Relaxed structures from a DFT study of N2O adsorbed on α-cristobalite SiO2(101) with 4.9 single silanols per nm²

They can include metastable forms and reference structures, such as a clean host or a free molecule. Learned potentials proposed many of the starting structures, and made any amorphous part.

A slab (H16N2O65Si32), relaxed in r2SCAN+rVV10 with the first 40 atoms held:
115
Lattice="12.8567 0 0 -2.0524 12.6918 0 0 0 25" pbc="T T F"
H 7.08 2.814 5
H 3.353 5.987 5
H -0.375 9.16 5
H 8.755 12.333 5
H 1.73 0.184 5.474
H 10.859 3.357 5.474
H 7.132 6.53 5.474
H 3.405 9.703 5.474
O 5.86 1.102 6.332
O 2.133 4.275 6.332
O 11.262 7.448 6.332
O 7.535 10.621 6.332
Si 6.589 2.542 6.355
Si 2.862 5.715 6.355
Si -0.866 8.888 6.355
Si 8.264 12.061 6.355
Si 2.254 0.294 6.843
O 9.267 0.518 6.773
Si 11.383 3.467 6.843
O 5.539 3.691 6.773
Si 7.656 6.64 6.843
O 1.812 6.864 6.773
Si 3.929 9.813 6.843
O 10.941 10.037 6.773
O 0 2.816 6.898
O 9.129 5.989 6.898
O 5.402 9.162 6.898
O 1.675 12.335 6.898
Si 5.232 0.017 7.345
O 2.383 1.84 7.29
Si 1.505 3.19 7.345
O 11.512 5.013 7.29
Si 10.634 6.363 7.345
O 7.785 8.186 7.29
Si 6.907 9.536 7.345
O 4.058 11.358 7.29
O 7.806 2.577 7.414
O 4.078 5.75 7.414
O 0.351 8.923 7.414
O 9.48 12.096 7.414
Si 9.1 1.718 7.849
O 10.409 2.667 7.867
Si 5.38 4.892 7.851
O 6.68 5.85 7.862
Si 1.651 8.065 7.855
O 2.953 9.02 7.863
Si 10.779 11.239 7.854
O -0.774 12.193 7.865
O 5.243 0.67 8.816
O 1.534 3.801 8.839
O 10.671 7 8.824
O 6.932 10.178 8.826
O 8.849 1.144 9.338
O 5.207 4.318 9.35
O 1.466 7.498 9.357
O 10.583 10.682 9.36
O 9.252 5.295 10.228
O 5.479 8.512 10.236
O 1.761 11.692 10.244
Si 4.584 0.426 10.263
O 0.085 2.165 10.301
Si 0.895 3.57 10.3
Si 10.008 6.727 10.263
Si 6.266 9.924 10.269
O 3.564 1.624 10.615
O -0.116 4.79 10.617
O 8.967 7.918 10.593
O 5.251 11.127 10.619
Si 9.372 1.316 10.858
Si 5.688 4.537 10.882
Si 1.945 7.71 10.893
Si 11.057 10.867 10.899
O 10.84 0.663 10.991
O 7.161 3.925 11.129
O 3.417 7.098 11.135
O -0.319 10.274 11.121
O 9.519 2.87 11.269
O 5.808 6.105 11.251
O 2.055 9.275 11.271
O -1.712 12.421 11.337
O 5.768 0.455 11.363
Si 12.349 1.104 11.366
O 2.047 3.58 11.431
Si 8.713 4.268 11.371
O 11.162 6.762 11.395
Si 4.964 7.473 11.377
O 7.436 9.927 11.393
Si 1.225 10.655 11.377
Si 8.75 9.044 11.735
Si 5.004 12.261 11.75
Si 3.392 2.74 11.788
O 4.634 3.773 11.828
Si -0.363 5.914 11.757
O 0.895 6.926 11.843
O 10.019 10.042 11.831
O 8.361 0.527 11.851
O 12.456 1.846 12.812
O 8.955 4.959 12.829
O 5.182 8.153 12.84
O 1.409 11.348 12.84
O 3.277 2.041 13.238
H 9.866 4.927 13.155
O -0.711 5.196 13.177
H 6.084 8.125 13.188
O 8.419 8.328 13.16
H 2.314 11.38 13.182
O 4.603 11.578 13.17
H 3.057 1.105 13.269
H 8.767 7.44 13.3
H -0.269 4.36 13.363
H 5.052 10.767 13.431
H 12.158 1.331 13.568
N 8.786 12.249 14.137
N 7.964 11.51 14.349
O 7.111 10.734 14.579

A slab (H16N2O65Si32), relaxed in r2SCAN+rVV10 with the first 40 atoms held:
115
Lattice="12.8567 0 0 -2.0524 12.6918 0 0 0 25" pbc="T T F"
H 7.08 2.814 5
H 3.353 5.987 5
H -0.375 9.16 5
H 8.755 12.333 5
H 1.73 0.184 5.474
H 10.859 3.357 5.474
H 7.132 6.53 5.474
H 3.405 9.703 5.474
O 5.86 1.102 6.332
O 2.133 4.275 6.332
O 11.262 7.448 6.332
O 7.535 10.621 6.332
Si 6.589 2.542 6.355
Si 2.862 5.715 6.355
Si -0.866 8.888 6.355
Si 8.264 12.061 6.355
Si 2.254 0.294 6.843
O 9.267 0.518 6.773
Si 11.383 3.467 6.843
O 5.539 3.691 6.773
Si 7.656 6.64 6.843
O 1.812 6.864 6.773
Si 3.929 9.813 6.843
O 10.941 10.037 6.773
O 0 2.816 6.898
O 9.129 5.989 6.898
O 5.402 9.162 6.898
O 1.675 12.335 6.898
Si 5.232 0.017 7.345
O 2.383 1.84 7.29
Si 1.505 3.19 7.345
O 11.512 5.013 7.29
Si 10.634 6.363 7.345
O 7.785 8.186 7.29
Si 6.907 9.536 7.345
O 4.058 11.358 7.29
O 7.806 2.577 7.414
O 4.078 5.75 7.414
O 0.351 8.923 7.414
O 9.48 12.096 7.414
Si 9.105 1.719 7.854
O 10.408 2.674 7.864
Si 5.378 4.891 7.853
O 6.679 5.848 7.863
Si 1.65 8.064 7.853
O 2.953 9.02 7.864
Si 10.781 11.239 7.852
O -0.774 12.195 7.863
O 5.248 0.673 8.814
O 1.523 3.831 8.824
O 10.657 7.005 8.823
O 6.907 10.167 8.834
O 5.19 4.311 9.35
O 1.452 7.49 9.35
O 8.917 1.149 9.357
O 10.599 10.669 9.352
O 0.056 2.179 10.242
O 9.181 5.348 10.229
O 1.753 11.695 10.234
Si 4.569 0.431 10.251
Si 0.844 3.595 10.262
Si 9.972 6.761 10.256
O 5.46 8.532 10.294
Si 6.249 9.945 10.289
O 3.54 1.631 10.58
O -0.171 4.808 10.588
O 8.954 7.972 10.578
O 5.247 11.164 10.635
Si 9.389 1.368 10.892
Si 5.652 4.527 10.888
Si 1.924 7.7 10.886
Si 11.073 10.884 10.887
O 7.125 3.922 11.148
O 3.389 7.078 11.128
O -0.311 10.286 11.144
O 10.857 0.757 11.151
O 9.506 2.936 11.261
O 5.768 6.093 11.254
O 2.053 9.267 11.254
O -1.679 12.449 11.266
O 5.737 0.479 11.367
Si 12.404 1.138 11.385
O 2.001 3.617 11.395
Si 8.67 4.311 11.375
O 11.124 6.782 11.393
Si 4.929 7.465 11.402
O 7.427 9.966 11.406
Si 1.239 10.654 11.376
Si 3.321 2.746 11.738
Si -0.405 5.924 11.741
Si 8.751 9.09 11.732
O 8.338 0.59 11.848
O 4.596 3.737 11.828
O 0.86 6.926 11.832
O 10.022 10.083 11.819
Si 4.994 12.31 11.756
O -0.221 1.829 12.843
O 8.905 5.007 12.832
O 1.481 11.342 12.834
O 5.101 8.098 12.887
H 0.681 1.775 13.187
O 2.973 2.013 13.15
H 9.811 4.96 13.169
O -0.755 5.192 13.154
H 5.997 8.162 13.239
O 8.438 8.375 13.161
H 2.389 11.3 13.168
O 4.583 11.663 13.188
H 3.36 1.145 13.311
H -0.37 4.324 13.316
H 8.769 7.48 13.296
H 5.154 11.012 13.611
N 8.617 11.578 14.254
N 7.684 10.991 14.463
O 6.699 10.37 14.686

A slab (H16N2O65Si32), relaxed in r2SCAN+rVV10 with the first 40 atoms held:
115
Lattice="12.8567 0 0 -2.0524 12.6918 0 0 0 25" pbc="T T F"
H 7.08 2.814 5
H 3.353 5.987 5
H -0.375 9.16 5
H 8.755 12.333 5
H 1.73 0.184 5.474
H 10.859 3.357 5.474
H 7.132 6.53 5.474
H 3.405 9.703 5.474
O 5.86 1.102 6.332
O 2.133 4.275 6.332
O 11.262 7.448 6.332
O 7.535 10.621 6.332
Si 6.589 2.542 6.355
Si 2.862 5.715 6.355
Si -0.866 8.888 6.355
Si 8.264 12.061 6.355
Si 2.254 0.294 6.843
O 9.267 0.518 6.773
Si 11.383 3.467 6.843
O 5.539 3.691 6.773
Si 7.656 6.64 6.843
O 1.812 6.864 6.773
Si 3.929 9.813 6.843
O 10.941 10.037 6.773
O 0 2.816 6.898
O 9.129 5.989 6.898
O 5.402 9.162 6.898
O 1.675 12.335 6.898
Si 5.232 0.017 7.345
O 2.383 1.84 7.29
Si 1.505 3.19 7.345
O 11.512 5.013 7.29
Si 10.634 6.363 7.345
O 7.785 8.186 7.29
Si 6.907 9.536 7.345
O 4.058 11.358 7.29
O 7.806 2.577 7.414
O 4.078 5.75 7.414
O 0.351 8.923 7.414
O 9.48 12.096 7.414
Si 9.105 1.718 7.853
O 10.407 2.674 7.863
Si 5.378 4.892 7.854
O 6.679 5.848 7.863
Si 1.651 8.064 7.853
O 2.952 9.021 7.863
Si 10.781 11.239 7.85
O -0.775 12.195 7.863
O 5.244 0.658 8.825
O 1.519 3.835 8.823
O 10.645 7.006 8.824
O 6.924 10.178 8.824
O 1.459 7.483 9.348
O 10.603 10.658 9.347
O 8.913 1.143 9.351
O 5.193 4.321 9.354
O 0.023 2.215 10.247
O 5.437 8.543 10.242
Si 4.561 0.441 10.265
Si 0.831 3.619 10.262
O 9.168 5.373 10.254
Si 9.965 6.784 10.265
Si 6.236 9.952 10.261
O 1.705 11.725 10.259
O 3.558 1.664 10.586
O -0.169 4.844 10.582
O 8.959 8.006 10.589
O 5.23 11.174 10.58
Si 9.373 1.37 10.889
Si 5.65 4.548 10.893
Si 1.919 7.713 10.885
Si 11.054 10.906 10.883
O 10.842 0.762 11.155
O 9.491 2.94 11.242
O 7.117 3.941 11.166
O 5.768 6.119 11.249
O 3.389 7.108 11.153
O 2.037 9.286 11.225
O -0.342 10.294 11.187
O -1.683 12.477 11.218
O 5.719 0.455 11.396
Si 12.388 1.155 11.378
O 1.989 3.632 11.393
Si 8.667 4.319 11.389
O 11.121 6.809 11.396
Si 4.935 7.494 11.379
O 7.387 9.967 11.399
Si 1.215 10.663 11.388
Si 3.316 2.776 11.742
Si -0.41 5.95 11.746
Si 8.725 9.123 11.74
Si 4.993 12.285 11.738
O 8.312 0.593 11.834
O 4.583 3.777 11.835
O 0.86 6.947 11.837
O 9.983 10.137 11.823
O -0.23 1.815 12.847
O 5.17 8.173 12.843
O 8.913 4.982 12.855
O 1.47 11.302 12.865
O 4.639 11.549 13.148
H 0.667 1.739 13.2
O 2.967 2.05 13.156
H 9.823 4.949 13.181
O -0.763 5.208 13.151
H 6.069 8.111 13.191
O 8.404 8.413 13.169
H 2.387 11.278 13.174
H -0.35 4.356 13.329
H 5.045 10.693 13.323
H 3.4 1.215 13.36
H 8.855 7.587 13.374
N -0.951 8.874 14.154
N -1.144 9.981 14.22
O -1.349 11.14 14.281

A slab (H16N2O65Si32), relaxed in r2SCAN+rVV10 with the first 40 atoms held:
115
Lattice="12.8567 0 0 -2.0524 12.6918 0 0 0 25" pbc="T T F"
H 7.08 2.814 5
H 3.353 5.987 5
H -0.375 9.16 5
H 8.755 12.333 5
H 1.73 0.184 5.474
H 10.859 3.357 5.474
H 7.132 6.53 5.474
H 3.405 9.703 5.474
O 5.86 1.102 6.332
O 2.133 4.275 6.332
O 11.262 7.448 6.332
O 7.535 10.621 6.332
Si 6.589 2.542 6.355
Si 2.862 5.715 6.355
Si -0.866 8.888 6.355
Si 8.264 12.061 6.355
Si 2.254 0.294 6.843
O 9.267 0.518 6.773
Si 11.383 3.467 6.843
O 5.539 3.691 6.773
Si 7.656 6.64 6.843
O 1.812 6.864 6.773
Si 3.929 9.813 6.843
O 10.941 10.037 6.773
O 0 2.816 6.898
O 9.129 5.989 6.898
O 5.402 9.162 6.898
O 1.675 12.335 6.898
Si 5.232 0.017 7.345
O 2.383 1.84 7.29
Si 1.505 3.19 7.345
O 11.512 5.013 7.29
Si 10.634 6.363 7.345
O 7.785 8.186 7.29
Si 6.907 9.536 7.345
O 4.058 11.358 7.29
O 7.806 2.577 7.414
O 4.078 5.75 7.414
O 0.351 8.923 7.414
O 9.48 12.096 7.414
Si 1.653 8.067 7.85
Si 9.104 1.718 7.854
O 10.407 2.674 7.864
Si 5.379 4.893 7.854
O 6.68 5.848 7.863
O 2.953 9.023 7.862
Si 10.78 11.237 7.851
O -0.776 12.194 7.862
O 5.259 0.664 8.82
O 1.496 3.825 8.83
O 10.648 6.999 8.826
O 6.928 10.183 8.82
O 8.905 1.14 9.349
O 10.596 10.643 9.342
O 5.191 4.332 9.359
O 1.48 7.494 9.351
O 5.446 8.539 10.229
O 1.695 11.736 10.226
Si 4.566 0.441 10.253
O 0.014 2.221 10.295
Si 0.825 3.622 10.283
O 9.166 5.36 10.254
Si 9.961 6.772 10.264
Si 6.242 9.951 10.256
O 3.571 1.671 10.569
O -0.15 4.864 10.621
O 8.953 7.993 10.581
O 5.227 11.164 10.577
Si 9.368 1.355 10.887
Si 5.65 4.557 10.898
Si 1.938 7.747 10.883
Si 11.054 10.885 10.878
O 10.832 0.735 11.141
O 9.485 2.924 11.246
O 7.113 3.94 11.167
O 3.397 7.127 11.187
O 2.066 9.321 11.22
O -0.332 10.28 11.157
O -1.687 12.459 11.203
O 5.77 6.125 11.265
O 5.713 0.441 11.394
Si 12.374 1.129 11.395
O 2 3.626 11.397
Si 8.667 4.306 11.389
O 11.11 6.796 11.402
Si 4.951 7.508 11.385
O 7.396 9.968 11.39
Si 1.212 10.683 11.367
Si 3.326 2.768 11.734
Si 8.725 9.111 11.735
Si 4.988 12.272 11.737
O 8.303 0.583 11.833
O 4.577 3.791 11.84
Si -0.393 5.99 11.766
O 0.866 7.004 11.836
O 9.992 10.112 11.824
O 5.197 8.216 12.833
O 1.458 11.36 12.83
O 12.569 1.72 12.89
O 8.911 4.971 12.855
O 4.637 11.528 13.143
H 0.618 1.8 13.214
O 3.015 2.031 13.152
H 9.799 4.875 13.223
O -0.712 5.333 13.214
H 6.092 8.133 13.191
O 8.381 8.385 13.152
H 2.369 11.323 13.155
H 3.363 1.143 13.284
H 8.809 7.543 13.34
H 5.014 10.652 13.29
H 0.016 4.933 13.699
N 2.17 5 14.289
N 3.258 5.285 14.354
O 4.393 5.579 14.427
